Relaxed crystal structures

CsRh6Te2 (P4/mmm), relaxed in r2SCAN+rVV10:
{"group": "P4/mmm", "cell": {"a": 3.958, "c": 11.923}, "sites": [["Cs", "1a", 0, 0, 0], ["Te", "2h", 0.5, 0.5, 0.208], ["Rh", "4i", 0, 0.5, 0.3462], ["Rh", "1b", 0, 0, 0.5], ["Rh", "1d", 0.5, 0.5, 0.5]]}

CsPt6Te2 (P4/mmm), relaxed in r2SCAN+rVV10:
{"group": "P4/mmm", "cell": {"a": 4.064, "c": 11.925}, "sites": [["Cs", "1a", 0, 0, 0], ["Te", "2h", 0.5, 0.5, 0.1997], ["Pt", "4i", 0, 0.5, 0.3367], ["Pt", "1b", 0, 0, 0.5], ["Pt", "1d", 0.5, 0.5, 0.5]]}

CsPd6Te2 (P4/mmm), relaxed in r2SCAN+rVV10:
{"group": "P4/mmm", "cell": {"a": 4.156, "c": 11.473}, "sites": [["Cs", "1a", 0, 0, 0], ["Te", "2h", 0.5, 0.5, 0.2055], ["Pd", "4i", 0, 0.5, 0.3416], ["Pd", "1b", 0, 0, 0.5], ["Pd", "1d", 0.5, 0.5, 0.5]]}

KZr6Te2 (I4/mmm), relaxed in r2SCAN+rVV10:
{"group": "I4/mmm", "cell": {"a": 3.786, "c": 31.578}, "sites": [["K", "2a", 0, 0, 0], ["Te", "4e", 0, 0, 0.4237], ["Zr", "4e", 0, 0, 0.1201], ["Zr", "4e", 0, 0, 0.3245], ["Zr", "4e", 0, 0, 0.2259]]}

Ce6RuTe2 (P-62m), relaxed in r2SCAN+rVV10:
{"group": "P-62m", "cell": {"a": 8.577, "c": 3.935}, "sites": [["Ce", "3f", 0.4125, 0, 0], ["Ce", "3g", 0.7608, 0, 0.5], ["Ru", "1a", 0, 0, 0], ["Te", "2d", "1/3", "2/3", 0.5]]}

CsPt6Te2 (Fmmm), relaxed in r2SCAN+rVV10:
{"group": "Fmmm", "cell": {"a": 5.538, "b": 6.666, "c": 22.073}, "sites": [["Cs", "4a", 0, 0, 0], ["Pt", "8i", 0, 0, 0.25], ["Pt", "16j", 0.25, 0.25, 0.1718], ["Te", "8i", 0, 0, 0.395]]}

CsZr6Te2 (I4/mmm), relaxed in r2SCAN+rVV10:
{"group": "I4/mmm", "cell": {"a": 3.797, "c": 32.865}, "sites": [["Cs", "2a", 0, 0, 0], ["Te", "4e", 0, 0, 0.4164], ["Zr", "4e", 0, 0, 0.1252], ["Zr", "4e", 0, 0, 0.3214], ["Zr", "4e", 0, 0, 0.2269]]}

CsPa6Te2 (I4/mmm), relaxed in r2SCAN+rVV10:
{"group": "I4/mmm", "cell": {"a": 3.895, "c": 33.049}, "sites": [["Cs", "2a", 0, 0, 0], ["Te", "4e", 0, 0, 0.4199], ["Pa", "4e", 0, 0, 0.1347], ["Pa", "4e", 0, 0, 0.3226], ["Pa", "4e", 0, 0, 0.2273]]}

Ni6SiTe2 (I4mm), relaxed in r2SCAN+rVV10:
{"group": "I4mm", "cell": {"a": 3.678, "c": 18.517}, "sites": [["Si", "2a", 0, 0, 0], ["Ni", "2a", 0, 0, 0.4989], ["Ni", "4b", 0, 0.5, 0.0836], ["Ni", "4b", 0, 0.5, 0.9149], ["Ni", "2a", 0, 0, 0.1896], ["Te", "2a", 0, 0, 0.3251], ["Te", "2a", 0, 0, 0.6804]]}

Y6RuTe2 (P-62m), relaxed in r2SCAN+rVV10:
{"group": "P-62m", "cell": {"a": 8.286, "c": 4.035}, "sites": [["Y", "3f", 0.3954, 0, 0], ["Y", "3g", 0.7612, 0, 0.5], ["Ru", "1a", 0, 0, 0], ["Te", "2d", "1/3", "2/3", 0.5]]}

CsZr6Te2 (I4/mmm), relaxed in PBEsol:
{"group": "I4/mmm", "cell": {"a": 3.757, "c": 32.513}, "sites": [["Cs", "2a", 0, 0, 0], ["Te", "4e", 0, 0, 0.4163], ["Zr", "4e", 0, 0, 0.1255], ["Zr", "4e", 0, 0, 0.3213], ["Zr", "4e", 0, 0, 0.2268]]}

CsHf6Te2 (I4/mmm), relaxed in r2SCAN+rVV10:
{"group": "I4/mmm", "cell": {"a": 3.743, "c": 32.716}, "sites": [["Cs", "2a", 0, 0, 0], ["Te", "4e", 0, 0, 0.4157], ["Hf", "4e", 0, 0, 0.1271], ["Hf", "4e", 0, 0, 0.3212], ["Hf", "4e", 0, 0, 0.2272]]}

Hf3Te (P4/nmm), relaxed in r2SCAN+rVV10:
{"group": "P4/nmm", "origin": 2, "cell": {"a": 3.711, "c": 13.828}, "sites": [["Hf", "2c", 0.25, 0.25, 0.5535], ["Hf", "2c", 0.25, 0.25, 0.3307], ["Hf", "2c", 0.25, 0.25, 0.797], ["Te", "2c", 0.25, 0.25, 0.1085]]}

CsHf6Te2 (Cmce), relaxed in r2SCAN+rVV10:
{"group": "Cmce", "cell": {"a": 5.245, "b": 32.753, "c": 5.343}, "sites": [["Cs", "4a", 0, 0, 0], ["Hf", "8f", 0, 0.127, 0.0108], ["Hf", "8f", 0, 0.1784, 0.5441], ["Hf", "8f", 0, 0.2267, 0.0567], ["Te", "8f", 0, 0.0841, 0.5049]]}
